Relaxed structures from a DFT study of gaseous ZrCl3(Me-amd); name: trichloro(N,N'-dimethylacetamidinato)zirconium

They can include metastable forms and fragments. An ion may have rearranged or come apart. Learned potentials proposed many of the starting structures.

The neutral form of ZrCl3(Me-amd) (4 C, 3 Cl, 9 H, 2 N and 1 Zr atoms, singlet), relaxed in ωB97X-D3(BJ):
19
pbc="F F F"
Zr 1.934 -0.695 -0.705
Cl 1.94 -1.372 -2.979
Cl 3.701 0.814 -0.473
Cl 2.384 -2.756 0.354
C 0.468 -0.419 2.388
N 0.623 -0.155 0.972
C -0.352 0.255 0.177
C -1.745 0.599 0.612
N 0.045 0.291 -1.097
C -0.833 0.647 -2.191
H 1.378 -0.914 2.753
H 0.337 0.514 2.962
H -0.382 -1.089 2.598
H -2.04 1.568 0.182
H -1.833 0.647 1.704
H -2.448 -0.158 0.23
H -1.754 0.038 -2.202
H -0.304 0.472 -3.136
H -1.12 1.712 -2.15

The cation of ZrCl3(Me-amd) (4 C, 3 Cl, 9 H, 2 N and 1 Zr atoms, charge +1, doublet), relaxed in ωB97X-D3(BJ):
19
pbc="F F F"
Zr 1.797 -1.152 -0.896
Cl 1.85 -1.239 -3.209
Cl 3.645 -0.003 -0.155
Cl 1.625 -3.292 -0.072
C 0.686 -0.393 2.327
N 0.559 -0.339 0.897
C -0.41 0.268 0.208
C -1.577 1.032 0.738
N -0.157 0.056 -1.09
C -1.001 0.56 -2.148
H 0.774 -1.454 2.616
H 1.643 0.086 2.597
H -0.144 0.081 2.866
H -1.706 1.965 0.17
H -1.461 1.277 1.799
H -2.494 0.432 0.615
H -2.065 0.385 -1.924
H -0.72 0.081 -3.093
H -0.843 1.65 -2.245

The anion of ZrCl3(Me-amd) (4 C, 3 Cl, 9 H, 2 N and 1 Zr atoms, charge -1, doublet), relaxed in ωB97X-D3(BJ):
19
pbc="F F F"
Zr -0.106 -0.485 2.111
Cl 1.556 1.069 3.134
Cl 1.157 -2.633 2.229
Cl -1.931 -0.667 3.711
C 0.133 2.41 0.287
N -0.318 1.058 0.518
C -0.273 0.133 -0.439
C 0.2 0.416 -1.844
N -0.578 -1.08 0.014
C -0.43 -2.261 -0.803
H 0.168 2.936 1.251
H 1.153 2.461 -0.141
H -0.55 2.967 -0.384
H -0.179 -0.333 -2.552
H -0.125 1.414 -2.173
H 1.303 0.394 -1.882
H -0.609 -3.144 -0.175
H 0.587 -2.372 -1.225
H -1.157 -2.282 -1.639

The neutral form of ZrCl2(Me-amd) (4 C, 2 Cl, 9 H, 2 N and 1 Zr atoms, doublet), relaxed in ωB97X-D3(BJ):
18
pbc="F F F"
Zr -0.296 1.525 -1.667
Cl 1.405 0.898 -3.2
Cl -1.767 3.347 -2.063
C -1.681 -1.508 -0.967
N -1.034 -0.248 -0.654
C -0.111 -0.12 0.298
C 0.403 -1.239 1.161
N 0.378 1.12 0.354
C 1.449 1.485 1.259
H -0.964 -2.292 -1.263
H -2.368 -1.349 -1.809
H -2.278 -1.881 -0.117
H 0.395 -0.929 2.217
H 1.447 -1.46 0.891
H -0.193 -2.152 1.052
H 1.711 2.539 1.091
H 1.143 1.381 2.315
H 2.36 0.882 1.103

The cation of ZrCl2(Me-amd) (4 C, 2 Cl, 9 H, 2 N and 1 Zr atoms, charge +1, singlet), relaxed in ωB97X-D3(BJ):
18
pbc="F F F"
Zr -0.953 -0.478 1.949
Cl -2.072 1.125 3.16
Cl -0.87 -2.603 2.828
C 2.146 0.583 1.098
N 0.754 0.161 0.957
C 0.115 0.07 -0.224
C 0.742 0.378 -1.544
N -1.16 -0.354 -0.109
C -2.045 -0.529 -1.256
H 2.277 1.625 0.77
H 2.817 -0.074 0.524
H 2.427 0.519 2.156
H 0.942 -0.571 -2.069
H 1.685 0.924 -1.433
H 0.05 0.963 -2.166
H -1.604 -1.216 -1.993
H -2.26 0.437 -1.738
H -2.993 -0.959 -0.91

The anion of ZrCl2(Me-amd) (4 C, 2 Cl, 9 H, 2 N and 1 Zr atoms, charge -1, triplet), relaxed in ωB97X-D3(BJ):
18
pbc="F F F"
Zr -0.447 -2.32 -0.51
Cl -2.595 -3.335 0.236
Cl 1.243 -3.611 -1.805
C 2.148 -0.032 -1.114
N 0.896 -0.506 -0.586
C 0.067 0.281 0.096
C 0.342 1.739 0.375
N -1.037 -0.365 0.459
C -2.11 0.263 1.184
H 2.029 0.828 -1.803
H 2.862 0.275 -0.322
H 2.619 -0.849 -1.681
H 1.401 1.898 0.632
H 0.127 2.35 -0.52
H -0.278 2.118 1.199
H -2.549 1.128 0.646
H -1.805 0.616 2.19
H -2.912 -0.477 1.326
